Relaxed structures from a DFT study of interstitial H near the interface of amorphous HfO2 on amorphous In3GaZn2O8

They can include metastable forms and reference structures, such as a clean host or a free molecule. Learned potentials proposed many of the starting structures, and made any amorphous part.

A periodic cell (Ga10HHf40In30O160Zn20, charge -1), relaxed in r2SCAN:
261
Lattice="11 0 0 0 11 0 0 0 26.6804" pbc="T T T"
O 4.305 5.619 0.265
In 1.77 9.236 0.277
O 5.113 10.877 0.435
Ga 0.827 4.084 0.708
O 3.579 8.23 0.653
O 10.452 5.369 0.816
Zn 5.103 1.782 1.046
In 9.623 1.827 0.952
O 0.434 7.747 1.083
O 6.978 5.3 1.443
O 7.334 9.628 1.455
O 8.886 7.351 1.604
Zn 6.962 7.495 1.702
In 9.688 9.372 1.794
O 0.539 2.63 1.88
O 0.76 10.175 1.902
O 1.927 5.036 1.96
In 4.804 9.532 2.043
In 3.697 6.438 2.056
In 1.788 0.974 2.229
In 8.884 5.242 2.308
Zn 7.265 0.322 2.442
O 3.562 2.146 2.352
Ga 0.768 6.464 2.404
O 9.255 0.354 2.459
O 6.368 2.186 2.54
Zn 5.966 4.064 2.498
O 9.101 3.171 2.728
O 5.343 7.611 2.784
O 3.133 10.427 3.019
O 2.183 7.337 3.237
Zn 3.029 3.777 3.302
O 4.601 4.993 3.454
O 10.546 5.847 3.632
O 5.791 10.662 3.606
Zn 4.348 0.954 3.798
In 1.591 9.203 3.821
O 10.323 9.042 3.892
Zn 7.762 2.413 3.969
In 10.962 3.459 3.974
O 0.704 1.304 4.216
O 7.902 5.598 4.215
In 9.989 0.086 4.543
In 5.75 6.55 4.686
In 9.264 7.346 4.685
O 1.871 3.849 4.837
O 7.283 8.063 4.824
O 8.034 0.657 4.928
O 3.546 1.388 5.444
In 6.667 9.893 5.394
O 7.047 3.073 5.662
O 9.782 3.674 5.66
Ga 8.076 4.642 5.847
O 3.872 6.866 5.768
O 1.899 9.116 5.88
In 1.573 1.397 6.201
In 2.612 5.223 6.243
O 6.313 5.459 6.361
O 4.769 9.689 6.416
O 10.767 0.105 6.528
O 9.876 8.007 6.561
Ga 3.43 8.403 6.663
Ga 4.263 0.426 6.853
In 7.652 1.429 6.945
Zn 5.487 3.557 6.863
Zn 0.327 9.211 6.996
O 7.531 10.355 7.239
O 5.587 1.548 7.423
O 8.789 5.368 7.442
O 3.803 4.158 7.523
O 0.993 5.582 7.451
In 10.541 4.031 7.689
O 2.728 0.407 7.843
O 0.858 2.357 7.949
Ga 9.119 7.116 7.937
O 9.074 2.333 8.107
Zn 6.462 6.023 8.162
O 3 8.09 8.483
In 10.35 0.602 8.569
O 6.358 4.041 8.796
O 7.523 7.597 8.763
O 0.549 9.761 8.898
Zn 1.384 6.692 8.996
In 7.05 9.726 9.136
O 10.375 7.039 9.285
Zn 5.419 1.316 9.42
Zn 2.118 2.076 9.392
In 2.659 9.988 9.449
In 4.354 4.446 9.559
O 4.918 10.395 9.625
O 7.282 1.143 9.743
In 8.022 3.336 9.779
O 10.033 4.268 9.818
O 5.335 6.388 9.763
O 9.099 10.036 9.76
O 4.005 2.447 9.923
O 2.676 5.639 10.186
Ga 10.533 8.793 10.286
O 10.454 1.242 10.524
In 3.733 7.392 10.611
O 2.304 0.539 10.754
Ga 9.783 5.933 10.798
O 1.275 7.875 10.762
In 6.984 7.081 11.037
O 1.655 3.028 11.199
O 7.987 5.277 11.182
O 6.597 9.108 11.169
In 8.575 0.569 11.275
O 9.149 7.68 11.352
In 10.616 3.072 11.623
O 3.468 9.158 11.612
Ga 5.096 10.136 11.591
O 8.5 2.7 11.794
Zn 0.764 0.395 11.859
In 3.56 1.961 11.966
O 4.042 4.093 12.11
In 2.047 4.873 12.079
O 10.84 9.694 12.088
O 10.867 5.27 12.189
O 5.42 0.901 12.255
O 5.258 6.828 12.468
In 1.387 8.349 12.797
Zn 8.095 4.255 12.916
In 9.14 8.799 13.124
O 8.073 10.691 13.054
O 10.8 1.512 13.161
Ga 4.99 5.168 13.215
O 2.264 6.49 13.458
O 2.598 1.001 13.583
O 5.182 9.858 13.668
O 6.413 4.169 13.764
O 1.217 3.912 13.947
O 10.695 7.572 13.943
Zn 5.815 8.031 13.944
O 7.677 7.683 14.025
Hf 6.356 0.419 14.199
O 9.257 4.655 14.41
Hf 0.078 5.655 14.387
Zn 3.373 10.377 14.351
Zn 9.765 0.726 14.68
Hf 1.17 2.054 14.684
O 2.248 8.781 14.725
O 4.337 5.322 14.978
O 5.221 1.958 15.063
O 8.066 0.448 15.401
Hf 3.119 6.96 15.381
O 0.459 10.946 15.38
Zn 8.316 6.723 15.514
O 10.417 2.429 15.683
Hf 5.836 3.923 15.725
O 4.884 7.981 15.664
O 1.526 5.841 15.96
O 2.461 2.412 16.218
O 5.825 10.772 16.155
O 10.029 5.993 16.272
O 3.099 10.761 16.3
O 7.502 2.833 16.358
Hf 9.27 3.908 16.407
O 6.979 5.465 16.354
Hf 1.356 9.75 16.641
Hf 4.341 1.246 16.813
O 7.647 7.959 17.02
Hf 5.811 8.946 17.172
Hf 7.795 0.95 17.313
O 4.679 3.43 17.311
O 2.517 7.84 17.331
O 10.806 8.317 17.371
O 0.116 4.113 17.616
O 9.488 10.7 17.646
Hf 0.627 6.443 17.697
Hf 2.002 3.335 17.904
O 8.618 4.654 18.216
O 5.942 1.292 18.286
O 9.227 2.076 18.277
Hf 7.08 6.038 18.316
Hf 9.037 8.829 18.311
O 5.304 7.4 18.405
O 4.49 9.902 18.522
O 7.228 10.044 18.498
O 1.297 10.671 18.467
O 3.365 1.907 18.655
O 2.181 5.181 18.746
O 0.894 2.13 19.113
Hf 10.486 0.564 19.224
O 5.969 4.845 19.319
Hf 3.564 8.15 19.297
Hf 5.242 3.02 19.395
Hf 10.038 3.674 19.434
O 10.659 5.872 19.52
O 8.344 7.204 19.471
O 1.441 7.715 19.729
Hf 2.517 0.653 20.044
O 10.009 9.494 19.986
Hf 5.918 10.706 20.019
O 6.832 2.469 20.466
Hf 1.507 5.777 20.64
O 3.602 6.619 20.637
O 4.531 1.039 20.698
O 9.835 1.931 20.715
O 8.732 4.515 20.749
O 2.735 9.681 20.701
O 5.142 9.063 20.926
O 0.66 0.173 20.993
O 0.492 3.984 21.031
O 4.261 3.687 21.08
Hf 9.275 6.371 21.133
Hf 0.701 9.081 21.183
O 7.366 10.721 21.356
O 2.313 1.911 21.676
O 0.076 6.988 21.891
Hf 7.479 3.492 21.969
Hf 0.345 2.123 22.064
Hf 4.382 5.482 22.144
O 8.021 7.661 22.067
O 6.395 5.212 22.297
O 2.248 5.656 22.523
Hf 4.151 2.144 22.6
Hf 3.938 9.1 22.557
Hf 8.197 9.583 22.66
O 1.975 8.559 22.809
O 10.217 9.417 22.793
O 4.143 0.019 23.073
O 8.8 5.394 23.117
O 6.181 2.386 23.219
O 4.861 7.306 23.231
O 8.886 2.616 23.262
O 4.016 4.052 23.553
O 0.612 0.667 23.722
Hf 7.184 6.63 23.71
O 0.474 3.233 23.781
Hf 1.302 6.884 23.799
O 7.189 8.737 24.214
O 8.615 10.959 24.258
O 3.274 1.882 24.549
Hf 9.773 4.149 24.485
Hf 7.501 1.768 24.68
Hf 10.503 10.25 24.702
O 3.887 9.137 24.795
O 6.134 0.244 24.874
O 10.845 5.923 24.855
O 5.745 5.71 24.955
O 2.769 6.319 25.009
Hf 4.129 0.089 25.198
O 0.567 8.49 25.231
Hf 1.203 1.846 25.289
O 8.075 3.571 25.481
Hf 3.913 4.157 25.537
O 8.249 6.532 25.501
Hf 4.441 7.272 25.541
O 10.612 3.087 26.142
H 7.038 7.412 26.106
Hf 7.28 9.993 26.076
O 10.847 0.551 26.212
O 9.267 9.186 26.223
O 5.379 3.013 26.258
O 2.17 3.5 26.253
Zn 6.76 4.7 26.323
Hf 10.011 7.123 26.333
O 2.39 0.227 26.352
O 6.289 7.983 26.477
O 7.93 0.967 26.609

A periodic cell (Ga10HHf40In30O160Zn20, charge +1), relaxed in HSE06:
261
Lattice="11 0 0 0 11 0 0 0 26.6804" pbc="T T T"
In 1.702 9.259 0.278
O 4.377 5.762 0.447
O 5.041 0.068 0.531
O 3.444 8.261 0.719
Ga 0.845 4.101 0.753
H 5.286 5.586 0.756
In 9.627 1.832 0.942
O 10.498 5.402 0.921
Zn 5.09 1.937 1.111
O 0.359 7.817 1.131
O 6.901 5.321 1.407
Zn 6.906 7.512 1.491
O 7.444 9.659 1.472
O 8.832 7.337 1.56
In 9.623 9.405 1.785
In 1.9 0.972 1.95
O 0.616 2.629 1.929
In 4.814 9.554 1.943
O 0.694 10.245 1.894
O 1.938 5.136 1.952
In 3.578 6.611 2.224
Zn 7.217 0.403 2.328
In 8.837 5.282 2.324
O 3.57 2.176 2.433
Ga 0.666 6.479 2.408
O 9.23 0.425 2.478
O 6.45 2.288 2.541
Zn 5.985 4.125 2.622
O 9.153 3.227 2.723
O 5.338 7.667 2.772
O 3.096 10.429 2.921
Zn 3.01 3.837 3.259
O 2.013 7.4 3.318
O 4.578 5.076 3.463
O 5.755 10.705 3.54
O 10.425 5.975 3.651
In 1.487 9.314 3.717
Zn 4.211 0.863 3.855
O 10.225 9.11 3.875
Zn 7.807 2.441 3.99
In 10.991 3.347 3.992
O 7.811 5.593 4.199
O 0.653 1.265 4.3
In 9.915 0.125 4.533
O 1.827 4.027 4.73
In 5.736 6.604 4.692
In 9.208 7.394 4.673
O 7.26 8.105 4.838
O 7.983 0.679 4.943
In 6.605 9.94 5.326
O 3.448 1.314 5.51
O 9.759 3.644 5.604
O 7.034 3.095 5.68
O 3.787 6.926 5.652
Ga 8.056 4.655 5.842
O 1.815 9.345 5.757
In 2.58 5.261 6.223
In 1.508 1.076 6.261
O 4.713 9.709 6.312
O 6.308 5.532 6.361
O 10.613 0.016 6.531
O 9.875 7.915 6.547
Ga 3.314 8.482 6.515
Ga 4.237 0.403 6.922
Zn 5.49 3.592 6.893
In 7.597 1.425 6.965
Zn 0.284 9.158 6.992
O 7.409 10.358 7.202
O 5.543 1.573 7.406
O 8.821 5.3 7.415
O 3.825 4.283 7.498
O 0.994 5.492 7.476
In 10.554 3.948 7.651
O 2.717 0.268 7.918
O 0.833 2.229 7.91
Ga 9.142 7.024 7.941
O 9.063 2.307 8.062
Zn 6.346 6.053 8.185
O 2.785 8.102 8.237
In 10.282 0.571 8.573
O 7.533 7.54 8.738
O 6.325 4.084 8.809
O 0.456 9.758 8.868
Zn 1.458 6.702 8.978
In 7.021 9.643 9.089
O 10.402 7.008 9.287
Zn 5.412 1.313 9.426
Zn 2.116 1.92 9.358
In 2.593 9.768 9.537
In 4.292 4.462 9.554
O 5.01 10.381 9.572
O 7.284 1.259 9.717
O 9.02 10.035 9.735
In 8.009 3.357 9.754
O 10.02 4.229 9.782
O 5.257 6.415 9.837
O 3.973 2.451 9.882
O 2.647 5.653 10.251
Ga 10.489 8.792 10.265
O 10.411 1.189 10.522
O 2.304 0.438 10.742
O 1.314 8.033 10.714
Ga 9.793 5.894 10.779
In 6.996 7.042 10.993
In 3.767 7.172 11.143
In 8.505 0.578 11.247
O 1.641 2.957 11.185
O 8.002 5.26 11.166
O 6.633 9.057 11.158
O 9.159 7.653 11.326
O 3.562 9.139 11.544
Ga 5.154 10.119 11.536
In 10.602 3.022 11.573
Zn 0.746 0.378 11.849
O 8.508 2.699 11.77
In 3.554 1.911 11.919
O 4.038 4.063 12.104
In 2.024 4.776 12.108
O 10.793 9.681 12.092
O 5.418 0.874 12.215
O 10.866 5.22 12.17
O 5.401 6.742 12.55
In 1.315 8.318 12.791
Zn 8.05 4.206 12.908
O 8.05 10.693 13.02
In 9.114 8.792 13.084
O 10.836 1.522 13.161
O 2.595 6.593 13.176
Ga 4.973 5.086 13.269
O 2.626 1.01 13.57
O 5.203 9.854 13.675
O 6.393 4.091 13.799
O 10.695 7.485 13.864
O 1.244 3.943 13.962
Zn 5.872 8.047 13.978
O 7.731 7.746 14.109
Hf 6.367 0.41 14.205
Zn 3.377 10.368 14.333
O 9.192 4.609 14.425
Hf 10.974 5.58 14.379
Zn 9.799 0.751 14.697
Hf 1.205 2.042 14.686
O 2.231 8.767 14.669
O 4.325 5.3 15.009
O 5.222 1.924 15.1
Hf 3.145 6.993 15.345
O 8.088 0.454 15.384
O 0.504 10.969 15.402
Zn 8.295 6.712 15.572
O 10.456 2.458 15.665
O 4.9 7.977 15.677
Hf 5.835 3.897 15.769
O 1.492 5.929 15.834
O 2.477 2.384 16.239
O 5.882 10.766 16.19
O 10.015 5.95 16.267
O 3.133 10.72 16.294
O 7.496 2.807 16.392
Hf 9.261 3.87 16.442
O 6.966 5.444 16.398
Hf 1.38 9.748 16.667
Hf 4.357 1.213 16.845
O 7.653 7.932 17.077
Hf 5.827 8.933 17.201
Hf 7.798 0.916 17.31
O 2.519 7.833 17.299
O 4.689 3.399 17.35
O 10.815 8.293 17.386
O 0.149 4.118 17.612
Hf 0.651 6.416 17.653
O 9.484 10.685 17.671
Hf 2.028 3.318 17.919
O 9.262 2.079 18.247
O 8.642 4.654 18.233
O 5.96 1.27 18.326
Hf 9.056 8.81 18.345
Hf 7.093 6.026 18.359
O 5.317 7.393 18.433
O 4.509 9.896 18.537
O 7.237 10.023 18.529
O 1.305 10.676 18.48
O 3.381 1.894 18.683
O 2.187 5.187 18.725
O 0.915 2.136 19.136
Hf 10.498 0.567 19.229
Hf 3.604 8.15 19.345
Hf 5.264 2.999 19.429
Hf 10.063 3.678 19.437
O 5.995 4.824 19.366
O 10.698 5.879 19.526
O 8.365 7.192 19.511
O 1.497 7.724 19.764
O 10.031 9.492 20.006
Hf 5.919 10.695 20.032
Hf 2.511 0.676 20.08
O 6.837 2.438 20.521
Hf 1.538 5.785 20.645
O 3.629 6.579 20.638
O 4.532 1.032 20.729
O 9.847 1.944 20.706
O 8.736 4.503 20.748
O 2.73 9.71 20.744
O 5.097 9.043 20.928
O 0.655 0.19 21.008
O 0.504 3.994 21.05
O 4.3 3.686 21.123
Hf 9.323 6.342 21.144
Hf 0.717 9.078 21.195
O 7.339 10.638 21.402
O 2.321 1.923 21.72
O 0.128 6.969 21.916
Hf 7.509 3.481 21.996
Hf 0.339 2.143 22.072
O 8.053 7.59 22.121
Hf 4.42 5.495 22.158
O 6.423 5.206 22.412
Hf 4.176 2.145 22.622
O 2.303 5.649 22.551
Hf 3.91 9.159 22.574
Hf 8.218 9.507 22.669
O 1.979 8.557 22.832
O 10.236 9.399 22.802
O 4.177 0.058 23.132
O 8.869 5.35 23.097
O 6.217 2.357 23.268
O 8.927 2.602 23.265
O 4.774 7.369 23.293
O 4.069 4.056 23.58
O 0.64 0.674 23.737
O 0.461 3.244 23.82
Hf 7.279 6.565 23.809
Hf 1.394 6.861 23.837
O 8.633 10.89 24.25
O 7.282 8.623 24.281
Hf 9.764 4.194 24.531
O 3.278 1.909 24.604
Hf 7.568 1.671 24.653
Hf 10.541 10.245 24.681
O 3.766 9.225 24.845
O 6.149 0.177 24.93
O 10.954 5.918 24.903
O 5.754 5.807 25.06
O 2.851 6.264 25.136
O 0.616 8.507 25.248
Hf 4.144 0.151 25.268
Hf 1.187 1.903 25.279
O 8.113 3.449 25.493
Hf 3.86 4.274 25.511
O 8.416 6.207 25.503
Hf 4.498 7.443 25.533
Hf 7.312 9.889 26.072
O 10.844 0.579 26.191
O 10.632 3.128 26.214
O 9.309 9.139 26.209
O 2.181 3.53 26.29
Zn 6.883 4.652 26.261
O 5.299 3.244 26.4
Hf 10.028 7.107 26.354
O 2.38 0.308 26.491
O 7.954 0.942 26.618
O 6.011 8.324 26.579

A periodic cell (Ga10HHf40In30O160Zn20, charge +1), relaxed in HSE06:
261
Lattice="11 0 0 0 11 0 0 0 26.6804" pbc="T T T"
O 4.329 5.752 0.321
In 1.771 9.259 0.273
O 5.093 10.981 0.51
Ga 0.834 4.094 0.735
O 3.545 8.296 0.716
O 10.493 5.402 0.877
In 9.642 1.851 0.95
Zn 5.081 1.865 1.104
O 0.501 7.755 1.109
O 7.05 5.343 1.417
O 7.395 9.68 1.477
O 8.903 7.399 1.576
Zn 6.936 7.486 1.572
In 9.605 9.447 1.801
O 0.597 2.607 1.894
O 0.705 10.201 1.886
In 1.878 0.954 1.966
O 1.944 5.069 1.959
In 4.834 9.555 2.015
In 3.683 6.521 2.105
Zn 7.218 0.424 2.336
In 8.916 5.286 2.345
O 3.566 2.15 2.421
Ga 0.774 6.463 2.438
O 9.235 0.434 2.483
O 6.456 2.303 2.503
Zn 5.983 4.158 2.469
O 9.18 3.224 2.759
O 5.368 7.654 2.787
O 3.097 10.427 2.939
Zn 3.045 3.821 3.266
O 2.156 7.378 3.271
O 4.622 5.049 3.44
O 5.758 10.737 3.572
O 10.503 5.99 3.651
In 1.519 9.258 3.711
Zn 4.199 0.876 3.868
O 10.254 9.116 3.883
Zn 7.782 2.459 3.978
In 0.013 3.354 4.003
O 7.904 5.641 4.232
O 0.671 1.276 4.289
In 9.935 0.132 4.54
O 1.859 4.008 4.739
In 5.75 6.599 4.691
In 9.229 7.402 4.675
O 7.269 8.122 4.826
O 8.001 0.691 4.939
In 6.621 9.948 5.342
O 3.457 1.328 5.526
O 9.802 3.67 5.628
O 7.065 3.108 5.682
O 3.82 6.911 5.683
O 1.829 9.293 5.751
Ga 8.094 4.665 5.851
In 2.598 5.257 6.228
In 1.52 1.108 6.265
O 4.724 9.711 6.323
O 6.33 5.531 6.355
O 10.644 0.025 6.531
Ga 3.336 8.471 6.529
O 9.885 7.922 6.553
Ga 4.247 0.405 6.932
Zn 5.51 3.599 6.888
In 7.616 1.435 6.962
Zn 0.304 9.159 6.992
O 7.438 10.368 7.207
O 5.56 1.575 7.4
O 8.827 5.303 7.443
O 3.84 4.271 7.499
O 1.012 5.503 7.479
In 10.572 3.961 7.667
O 2.72 0.268 7.916
O 0.847 2.242 7.92
Ga 9.149 7.033 7.946
O 9.08 2.309 8.066
Zn 6.359 6.054 8.181
O 2.804 8.104 8.255
In 10.294 0.572 8.576
O 7.537 7.549 8.736
O 6.334 4.085 8.808
O 0.466 9.758 8.87
Zn 1.466 6.709 8.982
In 7.032 9.654 9.091
O 10.41 7.013 9.29
Zn 5.425 1.327 9.425
Zn 2.122 1.929 9.368
In 2.601 9.778 9.537
In 4.301 4.464 9.552
O 5.022 10.392 9.566
O 7.295 1.262 9.718
O 9.031 10.04 9.739
In 8.02 3.361 9.751
O 10.032 4.233 9.79
O 5.262 6.416 9.83
O 3.981 2.454 9.887
O 2.652 5.651 10.253
Ga 10.495 8.794 10.268
O 10.422 1.193 10.524
O 2.309 0.444 10.745
O 1.317 8.029 10.723
Ga 9.796 5.899 10.783
In 6.997 7.046 10.99
In 3.767 7.179 11.129
In 8.516 0.584 11.249
O 1.645 2.961 11.189
O 8.005 5.264 11.164
O 6.639 9.062 11.158
O 9.16 7.657 11.326
O 3.569 9.145 11.53
Ga 5.159 10.125 11.529
In 10.607 3.025 11.578
O 8.512 2.704 11.768
Zn 0.752 0.378 11.855
In 3.556 1.915 11.925
O 4.036 4.064 12.108
In 2.026 4.781 12.112
O 10.794 9.683 12.096
O 5.42 0.878 12.215
O 10.867 5.227 12.175
O 5.395 6.745 12.541
In 1.303 8.309 12.797
Zn 8.047 4.209 12.905
O 8.05 10.698 13.02
In 9.109 8.796 13.082
O 10.825 1.52 13.161
O 2.593 6.595 13.183
Ga 4.97 5.093 13.267
O 2.614 1.01 13.568
O 5.196 9.856 13.67
O 6.388 4.09 13.792
O 10.683 7.482 13.871
O 1.234 3.941 13.96
Zn 5.863 8.049 13.971
O 7.721 7.744 14.097
Hf 6.36 0.411 14.201
Zn 3.368 10.367 14.327
O 9.179 4.612 14.429
Hf 10.962 5.573 14.381
Zn 9.783 0.755 14.696
Hf 1.19 2.039 14.686
O 2.219 8.767 14.67
O 4.321 5.3 15.008
O 5.21 1.924 15.088
Hf 3.134 6.988 15.343
O 8.076 0.447 15.386
O 0.489 10.973 15.401
Zn 8.288 6.714 15.56
O 10.439 2.466 15.663
O 4.887 7.977 15.667
Hf 5.826 3.889 15.76
O 1.478 5.924 15.834
O 2.458 2.385 16.239
O 5.865 10.768 16.185
O 9.999 5.947 16.276
O 3.119 10.722 16.286
O 7.482 2.799 16.391
O 6.974 5.431 16.385
Hf 9.242 3.872 16.453
Hf 1.369 9.744 16.658
Hf 4.344 1.214 16.837
O 7.634 7.932 17.062
Hf 5.808 8.935 17.193
Hf 7.785 0.913 17.31
O 4.676 3.387 17.335
O 2.506 7.83 17.294
O 10.799 8.294 17.374
O 0.126 4.114 17.623
Hf 0.635 6.419 17.648
O 9.473 10.682 17.668
Hf 2.006 3.313 17.919
O 9.249 2.073 18.249
O 5.947 1.267 18.324
O 8.613 4.639 18.26
Hf 7.065 6.025 18.34
Hf 9.041 8.808 18.332
O 5.298 7.393 18.424
O 4.484 9.895 18.53
O 7.221 10.017 18.514
O 1.298 10.662 18.475
O 3.368 1.892 18.677
O 2.172 5.188 18.715
O 0.902 2.119 19.128
Hf 10.49 0.56 19.223
O 5.956 4.822 19.324
Hf 3.584 8.144 19.339
Hf 5.242 2.996 19.42
Hf 10.042 3.671 19.446
O 10.671 5.884 19.522
O 8.345 7.184 19.486
O 1.474 7.727 19.75
O 10.016 9.48 20.005
Hf 5.906 10.69 20.023
Hf 2.515 0.653 20.065
O 6.833 2.479 20.504
Hf 1.508 5.785 20.627
O 4.532 1.032 20.722
O 9.843 1.928 20.706
O 3.595 6.584 20.65
O 2.731 9.692 20.744
O 8.773 4.508 20.817
O 5.105 9.038 20.919
O 0.655 0.177 20.997
O 0.511 3.977 21.023
O 4.277 3.675 21.125
Hf 9.291 6.377 21.128
Hf 0.711 9.077 21.195
O 7.349 10.699 21.361
O 2.322 1.899 21.702
O 0.09 6.985 21.9
Hf 0.351 2.129 22.048
Hf 7.46 3.507 21.995
O 8.025 7.668 22.052
Hf 4.353 5.463 22.169
O 6.373 5.239 22.291
O 2.236 5.636 22.533
Hf 4.159 2.132 22.632
Hf 3.939 9.119 22.581
Hf 8.223 9.58 22.644
O 1.989 8.54 22.831
O 10.24 9.413 22.819
O 4.207 0.018 23.115
O 8.75 5.423 23.193
O 4.894 7.341 23.249
O 6.196 2.389 23.268
O 8.893 2.63 23.27
O 4.027 4.043 23.607
O 0.609 0.683 23.726
Hf 7.113 6.666 23.653
O 0.462 3.244 23.787
Hf 1.335 6.872 23.811
O 7.215 8.742 24.195
O 8.626 10.952 24.258
Hf 9.761 4.156 24.484
O 3.227 1.825 24.554
Hf 7.54 1.744 24.687
Hf 10.514 10.271 24.7
O 3.817 9.181 24.848
O 6.143 0.247 24.939
O 10.825 5.96 24.887
O 5.771 5.767 25
O 2.822 6.324 25.02
Hf 4.144 0.115 25.249
Hf 1.197 1.899 25.259
O 0.601 8.517 25.273
O 8.079 3.567 25.489
O 8.253 6.612 25.542
Hf 3.861 4.324 25.571
Hf 4.515 7.373 25.619
H 7.562 7.114 26.025
Hf 7.289 9.937 26.068
O 10.876 0.59 26.205
O 10.611 3.132 26.174
O 9.308 9.202 26.239
O 2.166 3.534 26.259
Zn 6.716 4.632 26.331
O 5.275 3.153 26.371
Hf 10.128 7.178 26.4
O 2.413 0.298 26.51
O 6.203 8.174 26.502
O 7.961 0.992 26.63
